Relaxed structures from a DFT study of the aqueous equilibrium C4H6O6 ⇌ C4H5O6⁻ + H⁺; ligand, in any protonation state: L-tartrate

They can include metastable forms and fragments. Learned potentials proposed many of the starting structures.

A dissolved species (4 C, 6 H and 6 O atoms, singlet), relaxed in B3LYP-D4 in a continuum of water:
16
pbc="F F F"
O -2.453 1.017 0.127
C -1.667 0.107 0.297
O -1.987 -1.152 0.051
C -0.268 0.365 0.87
O 0.051 1.738 0.81
C 0.865 -0.426 0.181
O 0.581 -1.803 0.305
C 1.105 -0.049 -1.285
O 1.122 1.241 -1.574
O 1.319 -0.901 -2.125
H -0.307 0.014 1.919
H 1.8 -0.167 0.713
H 0.975 -2.267 -0.457
H -0.781 2.246 0.789
H -1.189 -1.732 0.162
H 0.835 1.769 -0.784

A dissolved species (4 C, 6 H and 6 O atoms, singlet), relaxed in B3LYP-D4 in a continuum of water:
16
pbc="F F F"
O -0.69 0.05 -2.093
C -1.081 0.587 -1.071
O -1.648 1.78 -1.09
C -0.978 -0.09 0.301
O -1.237 0.813 1.349
C 0.366 -0.84 0.469
O 0.542 -1.87 -0.474
C 1.556 0.127 0.482
O 2.637 -0.274 -0.161
O 1.521 1.194 1.072
H -1.771 -0.856 0.312
H 0.349 -1.299 1.471
H 0.262 -1.531 -1.348
H -0.411 1.304 1.535
H -1.871 2.044 -0.171
H 2.454 -1.141 -0.584

A dissolved species (4 C, 6 H and 6 O atoms, singlet), relaxed in B3LYP-D4 in a continuum of water:
16
pbc="F F F"
O 2.067 -0.423 1.8
C 1.382 -0.889 0.911
O 1.088 -2.172 0.78
C 0.796 -0.02 -0.197
O 1.16 1.326 -0.003
C -0.737 -0.124 -0.25
O -1.348 0.402 0.907
C -1.281 0.541 -1.526
O -2.318 1.348 -1.348
O -0.829 0.321 -2.631
H 1.197 -0.405 -1.15
H -1.022 -1.185 -0.33
H 1.496 -2.69 1.501
H 1.764 1.371 0.76
H -0.878 1.214 1.168
H -2.536 1.383 -0.392

A dissolved species (4 C, 6 H and 6 O atoms, singlet), relaxed in B3LYP-D4 in a continuum of water:
16
pbc="F F F"
O -0.532 1.023 1.987
C -1.21 0.471 1.131
O -2.432 0.065 1.384
C -0.685 0.217 -0.279
O -1.653 -0.504 -0.999
C 0.677 -0.563 -0.226
O 0.807 -1.366 -1.367
C 1.88 0.38 -0.075
O 1.888 1.196 0.961
O 2.793 0.364 -0.879
H -0.526 1.209 -0.741
H 0.669 -1.236 0.646
H 1.269 -0.869 -2.065
H -1.186 -1.164 -1.547
H -2.787 -0.391 0.588
H 1.028 1.169 1.479

A dissolved species with 12 outer waters (4 C, 30 H and 18 O atoms, singlet), relaxed in B3LYP-D4 in a continuum of water:
52
pbc="F F F"
O 2.127 -1.428 1.094
C 1.175 -2.001 0.568
O 0.773 -3.203 0.865
C 0.346 -1.345 -0.545
O 0.877 -0.105 -0.934
C -1.138 -1.277 -0.13
O -1.375 -0.547 1.056
C -1.998 -0.746 -1.282
O -2.862 0.207 -0.95
O -1.932 -1.177 -2.416
H 0.405 -2.021 -1.413
H -1.486 -2.307 0.043
H 1.279 -3.63 1.681
H 0.739 0.567 -0.218
H -0.834 0.29 1.097
H -2.782 0.375 0.015
O -0.141 3.951 -0.279
H -0.856 3.686 -0.896
H 0.67 3.93 -0.839
O 2.046 3.535 -1.97
H 1.51 2.86 -2.453
H 2.229 4.228 -2.622
O 0.303 1.648 -3.004
H -0.49 2.103 -2.636
H 0.479 0.925 -2.36
O 2.535 1.077 2.343
H 2.464 0.192 1.93
H 2.489 0.913 3.297
O -3.032 2.739 -4.594
H -3.978 2.537 -4.664
H -2.57 1.876 -4.743
O 0.189 1.607 1.049
H 0.074 2.503 0.635
H 1 1.615 1.609
O -1.509 0.447 -4.768
H -0.752 0.847 -4.281
H -1.874 -0.173 -4.109
O 1.884 -4.263 2.873
H 2.762 -3.818 2.933
H 1.352 -3.886 3.623
O -2.044 2.85 -2.037
H -2.477 2.922 -2.924
H -2.429 2.048 -1.642
O -1.726 -2.117 3.293
H -1.569 -1.517 2.526
H -2.426 -1.69 3.809
O 4.118 -2.666 2.612
H 4.337 -2.104 3.371
H 3.474 -2.144 2.085
O 0.304 -3.157 4.786
H -0.412 -2.716 4.263
H 0.754 -2.439 5.256

A dissolved species with 12 outer waters (4 C, 30 H and 18 O atoms, singlet), relaxed in B3LYP-D4 in a continuum of water:
52
pbc="F F F"
O 3.282 -1.137 1.257
C 2.749 -1.587 0.254
O 2.958 -2.799 -0.206
C 1.773 -0.783 -0.613
O 1.67 0.549 -0.184
C 0.412 -1.52 -0.7
O -0.159 -1.79 0.555
C -0.496 -0.754 -1.672
O -1.55 -0.108 -1.23
O -0.229 -0.759 -2.867
H 2.198 -0.772 -1.629
H 0.595 -2.486 -1.191
H 3.614 -3.317 0.371
H 1.17 0.61 0.67
H -0.073 -1.024 1.179
H -1.748 -0.044 -0.229
O 0.111 0.45 1.996
H 0.417 0.607 2.922
H -0.847 0.658 1.911
O -1.822 3.153 -4.434
H -1.013 2.583 -4.493
H -2.504 2.676 -4.931
O 0.468 1.642 -4.26
H 0.155 0.772 -3.945
H 0.779 2.073 -3.427
O 1.006 2.74 -1.769
H 0.038 2.842 -1.64
H 1.243 1.951 -1.232
O -3.986 -1.529 2.065
H -3.51 -2.239 1.564
H -4.885 -1.522 1.703
O -1.837 2.714 -1.712
H -1.964 2.93 -2.668
H -1.787 1.739 -1.688
O -3.605 2.84 0.37
H -4.521 2.754 0.066
H -3.065 2.915 -0.454
O 4.631 -4.252 1.171
H 5.478 -3.803 1.321
H 4.302 -4.462 2.06
O 1.359 0.988 4.358
H 2.191 1.094 3.832
H 1.517 0.222 4.93
O 3.502 1.248 2.655
H 3.372 0.477 2.059
H 3.324 2.023 2.101
O -2.414 0.481 1.118
H -2.93 1.298 0.904
H -3.05 -0.182 1.492
O -2.46 -3.273 0.627
H -2.247 -4.115 1.058
H -1.61 -2.771 0.606

A dissolved species with 12 outer waters (4 C, 30 H and 18 O atoms, singlet), relaxed in B3LYP-D4 in a continuum of water:
52
pbc="F F F"
O 2.147 -2.441 0.843
C 1.452 -2.845 -0.084
O 0.777 -3.959 -0.086
C 1.314 -2.015 -1.359
O 2.083 -0.837 -1.238
C -0.169 -1.694 -1.623
O -0.828 -1.166 -0.505
C -0.303 -0.837 -2.892
O -1.033 0.255 -2.847
O 0.227 -1.191 -3.933
H 1.687 -2.623 -2.199
H -0.67 -2.641 -1.876
H 0.789 -4.417 0.84
H 2.455 -0.819 -0.336
H -0.341 -0.431 -0.052
H -1.397 0.572 -1.947
O -1.293 3.999 -1.754
H -0.706 3.64 -2.475
H -1.919 4.597 -2.188
O -0.008 0.81 1.14
H 0.757 1.402 0.942
H 0.291 0.188 1.855
O -0.105 4.579 0.682
H -0.542 4.449 -0.191
H -0.655 4.064 1.317
O 1.857 2.739 0.495
H 1.21 3.493 0.577
H 2.597 2.953 1.082
O -2.479 -2.699 1.014
H -1.9 -2.129 0.451
H -3.3 -2.197 1.125
O 2.333 1.852 -2.066
H 2.186 0.894 -1.932
H 2.208 2.233 -1.165
O 0.846 -1.026 2.963
H 0.143 -1.689 3.155
H 1.436 -1.501 2.348
O 0.267 2.761 -3.587
H 1.051 2.467 -3.053
H -0.267 1.948 -3.649
O -2.037 1.509 -0.817
H -1.469 1.373 -0.036
H -1.858 2.435 -1.108
O 0.607 -5.037 2.227
H 0.039 -4.374 2.7
H 1.447 -5.053 2.712
O -1.409 2.859 2.459
H -0.991 2.062 2.058
H -2.359 2.748 2.301
O -0.996 -3.084 3.229
H -1.626 -2.939 2.471
H -1.546 -3.236 4.013

A dissolved species (4 C, 5 H and 6 O atoms, charge -1, singlet), relaxed in B3LYP-D4 in a continuum of water:
15
pbc="F F F"
O -2.156 2.039 0.276
C -1.043 1.586 0.053
O 0.03 2.338 0.115
C -0.833 0.12 -0.352
O -2.06 -0.557 -0.208
C 0.282 -0.599 0.471
O 0.034 -1.99 0.45
C 1.694 -0.317 -0.089
O 2.031 0.9 -0.23
O 2.401 -1.305 -0.365
H -0.528 0.135 -1.418
H 0.248 -0.241 1.515
H 0.914 1.786 -0.037
H -1.853 -1.507 -0.237
H 0.838 -2.388 0.056

A dissolved species (4 C, 5 H and 6 O atoms, charge -1, singlet), relaxed in B3LYP-D4 in a continuum of water:
15
pbc="F F F"
O 0.156 1.078 2.631
C 0.471 0.391 1.663
O 1.194 -0.685 1.774
C 0.023 0.835 0.257
O -0.894 1.899 0.395
C -0.618 -0.3 -0.587
O -1.388 0.263 -1.628
C 0.429 -1.263 -1.201
O 1.318 -1.749 -0.43
O 0.32 -1.511 -2.415
H 0.933 1.193 -0.264
H -1.271 -0.904 0.072
H -1.095 -0.209 -2.435
H -0.873 2.153 1.338
H 1.295 -1.192 0.83

A dissolved species (4 C, 5 H and 6 O atoms, charge -1, singlet), relaxed in B3LYP-D4 in a continuum of water:
15
pbc="F F F"
O 0.044 0.792 2.622
C 0.432 0.167 1.637
O 1.078 -0.955 1.714
C 0.159 0.737 0.234
O -0.652 1.887 0.353
C -0.538 -0.281 -0.72
O -1.212 0.409 -1.749
C 0.452 -1.284 -1.349
O 1.279 -1.841 -0.54
O 0.397 -1.525 -2.562
H 1.134 1.024 -0.201
H -1.26 -0.878 -0.128
H -1.7 1.137 -1.328
H -0.827 2.006 1.307
H 1.216 -1.394 0.709

A dissolved species (4 C, 5 H and 6 O atoms, charge -1, singlet), relaxed in B3LYP-D4 in a continuum of water:
15
pbc="F F F"
O -0.168 -2.185 -1.761
C 0.075 -2.048 -0.538
O 0.004 -2.934 0.355
C 0.524 -0.646 -0.052
O 0.807 -0.675 1.335
C -0.569 0.402 -0.34
O -1.787 0.086 0.289
C -0.089 1.796 0.061
O 0.904 2.228 -0.715
O -0.55 2.438 0.984
H 1.429 -0.37 -0.619
H -0.749 0.417 -1.425
H -1.631 -0.023 1.242
H 0.599 -1.595 1.602
H 1.201 3.109 -0.417

A dissolved species (4 C, 5 H and 6 O atoms, charge -1, singlet), relaxed in B3LYP-D4 in a continuum of water:
15
pbc="F F F"
O -1.626 0.073 -1.702
C -1.477 -0.065 -0.387
O -2.19 0.487 0.429
C -0.305 -0.978 -0.019
O -0.495 -1.554 1.25
C 1.05 -0.211 -0.063
O 1.352 0.245 -1.359
C 1.063 0.955 0.953
O 0.76 0.668 2.145
O 1.365 2.087 0.505
H -0.258 -1.783 -0.768
H 1.807 -0.945 0.267
H 1.481 1.21 -1.263
H -0.172 -0.888 1.903
H -2.353 0.698 -1.891

A dissolved species (4 C, 5 H and 6 O atoms, charge -1, singlet), relaxed in B3LYP-D4 in a continuum of water:
15
pbc="F F F"
O -0.25 -2.08 -1.983
C 0.041 -2.025 -0.765
O -0.045 -2.957 0.08
C 0.578 -0.678 -0.217
O 0.903 -0.802 1.156
C -0.467 0.439 -0.402
O -1.661 0.163 0.29
C 0.158 1.786 -0.038
O -0.385 2.366 1.027
O 1.078 2.271 -0.67
H 1.476 -0.412 -0.799
H -0.711 0.502 -1.473
H -1.446 -0.058 1.212
H 0.665 -1.728 1.375
H 0.065 3.214 1.206

A dissolved species (4 C, 5 H and 6 O atoms, charge -1, singlet), relaxed in B3LYP-D4 in a continuum of water:
15
pbc="F F F"
O 1.69 -1.595 -0.941
C 0.699 -1.485 -0.18
O 0.586 -1.95 0.988
C -0.509 -0.688 -0.726
O -0.244 -0.19 -2.016
C -0.926 0.451 0.251
O -1.289 -0.082 1.502
C 0.17 1.514 0.347
O 1.022 1.313 1.349
O 0.269 2.438 -0.438
H -1.372 -1.377 -0.754
H -1.801 0.958 -0.183
H 0.669 -0.479 -2.215
H -0.673 -0.834 1.673
H 1.71 2.007 1.343

A dissolved species with 12 outer waters (4 C, 29 H and 18 O atoms, charge -1, singlet), relaxed in B3LYP-D4 in a continuum of water:
51
pbc="F F F"
O 1.766 -0.075 1.894
C 1.022 -0.559 1.052
O 0.496 -1.749 1.21
C 0.698 0.206 -0.252
O 1.182 1.514 -0.165
C -0.826 0.174 -0.619
O -1.14 1.242 -1.487
C -1.245 -1.146 -1.298
O -0.963 -2.24 -0.714
O -1.836 -1.053 -2.393
H 1.261 -0.297 -1.056
H -1.417 0.271 0.309
H -1.571 0.828 -2.263
H 0.673 2.028 0.528
H -0.147 -2.023 0.413
O 0.873 -3.595 -2.4
H 0.206 -3.255 -1.771
H 0.346 -4.094 -3.069
O 2.111 3.035 -2.226
H 1.847 2.44 -1.482
H 2.833 3.575 -1.872
O -0.796 5.246 0.338
H -0.068 5.88 0.418
H -0.683 4.835 -0.559
O 1.496 0.477 4.63
H 0.799 -0.106 5.016
H 1.602 0.163 3.708
O -2.861 -3.302 -3.567
H -3.418 -2.982 -4.292
H -2.49 -2.487 -3.145
O -0.738 -4.869 -4.266
H -0.458 -4.64 -5.165
H -1.536 -4.307 -4.095
O 0.651 3.026 4.206
H 1.434 3.589 4.302
H 0.97 2.106 4.405
O -0.459 -1.232 5.592
H -0.211 -1.63 6.44
H -0.34 -1.954 4.925
O 1.362 -1.173 -3.676
H 1.206 -2.039 -3.228
H 0.512 -0.714 -3.604
O -0.529 3.929 -2.034
H -0.818 3.026 -1.784
H 0.434 3.805 -2.189
O -0.011 -3.108 3.644
H 0.186 -2.633 2.809
H -0.77 -3.674 3.434
O -0.271 2.838 1.61
H -0.45 3.742 1.26
H 0.083 2.956 2.524

A dissolved species with 12 outer waters (4 C, 29 H and 18 O atoms, charge -1, singlet), relaxed in B3LYP-D4 in a continuum of water:
51
pbc="F F F"
O 1.267 2.145 3.383
C 1.349 1.087 2.761
O 2.027 0.07 3.198
C 0.637 0.965 1.405
O -0.076 2.161 1.174
C -0.325 -0.272 1.315
O -1.369 -0.039 0.41
C 0.461 -1.561 0.974
O 1.535 -1.766 1.625
O 0.022 -2.328 0.094
H 1.421 0.862 0.635
H -0.791 -0.428 2.302
H -1.067 -0.074 -0.544
H 0.072 2.732 1.954
H 1.894 -0.758 2.556
O -0.783 0.013 -2.183
H -1.097 0.925 -2.404
H -1.4 -0.62 -2.627
O -2.475 -3.142 -0.787
H -1.594 -2.843 -0.467
H -3.097 -2.594 -0.26
O 1.802 -0.648 -2.854
H 1.884 -1.565 -2.511
H 0.868 -0.399 -2.654
O 1.833 -3.238 -1.745
H 1.135 -3.026 -1.079
H 1.459 -3.942 -2.296
O -2.39 -1.937 -3.229
H -3.284 -1.649 -3.47
H -2.497 -2.421 -2.367
O 2.533 2.33 5.888
H 2.09 2.278 5.013
H 2.3 3.206 6.228
O 3.034 1.455 -1.501
H 2.292 2.087 -1.398
H 2.635 0.678 -1.956
O 3.453 -3.536 0.584
H 3.08 -3.601 -0.317
H 2.807 -2.947 1.031
O -3.789 -1.276 0.838
H -4.468 -0.718 0.43
H -2.947 -0.775 0.719
O -3.038 2.172 -0.068
H -2.413 1.491 0.265
H -2.955 2.909 0.555
O 0.831 3.247 -1.163
H 0.507 2.954 -0.277
H 1.092 4.173 -1.051
O -1.58 2.629 -2.426
H -2.159 2.569 -1.632
H -0.727 2.965 -2.069

A dissolved species with 12 outer waters (4 C, 29 H and 18 O atoms, charge -1, singlet), relaxed in B3LYP-D4 in a continuum of water:
51
pbc="F F F"
O -0.704 0.826 4.412
C -0.448 0.065 3.487
O -0.185 -1.199 3.673
C -0.409 0.611 2.05
O -0.745 1.985 2.106
C -1.358 -0.139 1.055
O -1.697 0.684 -0.022
C -0.763 -1.48 0.556
O -0.064 -2.162 1.379
O -0.998 -1.835 -0.614
H 0.629 0.514 1.688
H -2.296 -0.387 1.58
H -0.887 0.927 -0.556
H -0.931 2.187 3.046
H -0.077 -1.677 2.756
O 2.778 -1.371 1.239
H 1.823 -1.546 1.333
H 3.188 -2.26 1.362
O -0.171 0.189 -3.867
H -1.034 -0.168 -3.541
H -0.404 0.802 -4.58
O -2.136 3.864 0.429
H -1.714 3.183 0.994
H -2.841 3.367 -0.041
O 0.056 4.108 -1.162
H 0.02 4.833 -1.804
H -0.809 4.118 -0.675
O 1.464 3.568 1.248
H 0.726 3.028 1.599
H 1.13 3.861 0.376
O 0.442 1.379 -1.442
H 0.283 1.038 -2.353
H 0.353 2.357 -1.494
O -2.443 -0.823 -2.689
H -1.986 -1.103 -1.857
H -2.992 -0.07 -2.421
O -3.928 2.013 -0.747
H -3.178 1.416 -0.506
H -3.955 2.001 -1.716
O 1.175 -4.455 0.341
H 1.234 -4.126 -0.586
H 0.687 -3.723 0.784
O 1.057 -3.035 -2.081
H 0.285 -2.63 -1.63
H 1.779 -2.379 -1.94
O 3.67 -3.997 1.342
H 2.778 -4.263 0.995
H 3.728 -4.394 2.224
O 3.001 -1.125 -1.496
H 3.9 -1.403 -1.726
H 2.966 -1.172 -0.507

A dissolved species with 12 outer waters (4 C, 29 H and 18 O atoms, charge -1, singlet), relaxed in B3LYP-D4 in a continuum of water:
51
pbc="F F F"
O 0.888 -1.836 -2.334
C 1.371 -1.344 -1.282
O 1.768 -1.989 -0.275
C 1.511 0.188 -1.221
O 2.13 0.593 -0.012
C 0.131 0.865 -1.382
O -0.87 0.298 -0.581
C 0.286 2.366 -1.136
O 1.131 2.937 -1.967
O -0.301 2.96 -0.243
H 2.137 0.492 -2.077
H -0.173 0.739 -2.433
H -0.683 0.397 0.391
H 2.357 -0.22 0.476
H 1.441 3.838 -1.608
O 0.557 2.886 2.424
H 0.135 3.08 1.562
H 0.175 3.519 3.051
O 0.904 -4.608 -0.018
H 0.428 -4.713 -0.872
H 1.284 -3.7 -0.1
O -0.621 0.371 2.1
H -0.051 -0.419 2.296
H -0.126 1.172 2.38
O -3.473 1.239 -1.023
H -3.982 0.834 -0.285
H -2.552 0.927 -0.88
O 0.605 -0.495 -4.714
H 0.833 -1.163 -5.376
H 0.711 -0.955 -3.846
O -3.117 0.32 3.176
H -2.193 0.31 2.817
H -3.148 -0.406 3.818
O 2.188 4.976 -0.767
H 2.947 5.353 -1.238
H 2.574 4.362 -0.086
O 2.995 3.081 1.028
H 2.262 3.124 1.679
H 2.815 2.236 0.563
O 0.868 -1.862 2.396
H 1.231 -1.882 1.486
H 0.282 -2.654 2.429
O -0.63 -4.202 2.194
H -1.546 -4.029 1.929
H -0.153 -4.417 1.35
O -0.175 -4.336 -2.585
H -1.135 -4.209 -2.632
H 0.2 -3.422 -2.509
O -4.9 0.104 1.114
H -4.267 0.13 1.876
H -5.049 -0.838 0.945

A dissolved species with 12 outer waters (4 C, 29 H and 18 O atoms, charge -1, singlet), relaxed in B3LYP-D4 in a continuum of water:
51
pbc="F F F"
O 1.055 -0.364 -2.032
C 1.329 -0.22 -0.817
O 1.708 -1.127 -0.022
C 1.231 1.196 -0.214
O 1.656 1.164 1.14
C -0.193 1.767 -0.35
O -1.2 0.902 0.108
C -0.302 3.136 0.331
O 0.683 3.95 0.024
O -1.226 3.418 1.08
H 1.908 1.841 -0.797
H -0.369 1.939 -1.424
H -1.144 0.754 1.09
H 1.863 0.223 1.318
H 0.667 4.809 0.574
O -2.603 -1.693 -3.279
H -2.482 -1.708 -2.304
H -2.058 -2.445 -3.611
O 2.232 -3.775 -0.666
H 2.081 -2.83 -0.429
H 1.595 -4.266 -0.101
O -0.977 0.541 -3.732
H -0.241 0.338 -3.118
H -1.585 -0.226 -3.624
O -1.203 0.19 2.719
H -0.502 0.693 3.183
H -0.824 -0.692 2.518
O 1.368 -2.859 -3.152
H 1.658 -3.369 -2.361
H 1.238 -1.949 -2.785
O -2.185 -1.561 -0.502
H -3.074 -1.527 -0.117
H -1.836 -0.64 -0.412
O 0.798 2.018 3.608
H 1.156 1.842 2.707
H 1.506 1.767 4.22
O -0.967 -3.727 -4.204
H -1.181 -4.578 -3.792
H -0.1 -3.454 -3.799
O -0.37 4.549 3.524
H 0.148 3.729 3.69
H -0.926 4.281 2.766
O 0.299 -4.903 1.057
H 0.684 -5.294 1.855
H 0.023 -3.993 1.326
O -0.355 -2.258 1.522
H -1.067 -2.132 0.854
H 0.428 -1.868 1.076
O 0.87 6.025 1.576
H 0.499 5.612 2.397
H 0.285 6.774 1.381

A dissolved species with 12 outer waters (4 C, 29 H and 18 O atoms, charge -1, singlet), relaxed in B3LYP-D4 in a continuum of water:
51
pbc="F F F"
O -0.212 -1.971 -2.635
C 0.508 -1.817 -1.616
O 0.92 -2.732 -0.852
C 0.953 -0.387 -1.26
O 1.763 -0.401 -0.098
C -0.26 0.545 -1.056
O -1.226 0.027 -0.177
C 0.211 1.92 -0.578
O 1.16 2.448 -1.317
O -0.257 2.449 0.42
H 1.531 -0.005 -2.117
H -0.737 0.687 -2.038
H -0.884 0.035 0.752
H 1.872 -1.34 0.148
H 1.62 3.21 -0.829
O 3.589 1.442 0.845
H 3.388 2.323 0.473
H 2.991 0.82 0.375
O -5.23 -1.861 0.788
H -4.298 -2.029 0.501
H -5.597 -1.287 0.1
O 1.859 1.536 3.052
H 1.121 0.935 2.813
H 2.507 1.448 2.315
O -2.623 -2.362 0.083
H -2.159 -1.529 -0.158
H -2.518 -2.948 -0.707
O -0.373 -2.856 1.695
H 0.24 -2.841 0.933
H -1.25 -2.802 1.25
O 1.739 4.296 2.624
H 1.67 3.335 2.836
H 0.821 4.581 2.417
O -2.119 -3.913 -2.152
H -1.533 -4.586 -1.741
H -1.469 -3.239 -2.465
O -0.002 -5.312 -0.95
H -0.156 -5.54 -0.021
H 0.376 -4.398 -0.926
O -0.741 4.949 1.531
H -1.551 4.839 2.052
H -0.634 4.102 1.047
O -0.326 -0.208 2.409
H -0.278 -1.191 2.284
H -1.037 -0.068 3.052
O 2.626 4.063 0.087
H 2.317 4.237 1.02
H 3.007 4.89 -0.244
O -0.486 -0.103 -4.629
H -0.385 -0.758 -3.896
H -0.453 -0.635 -5.437
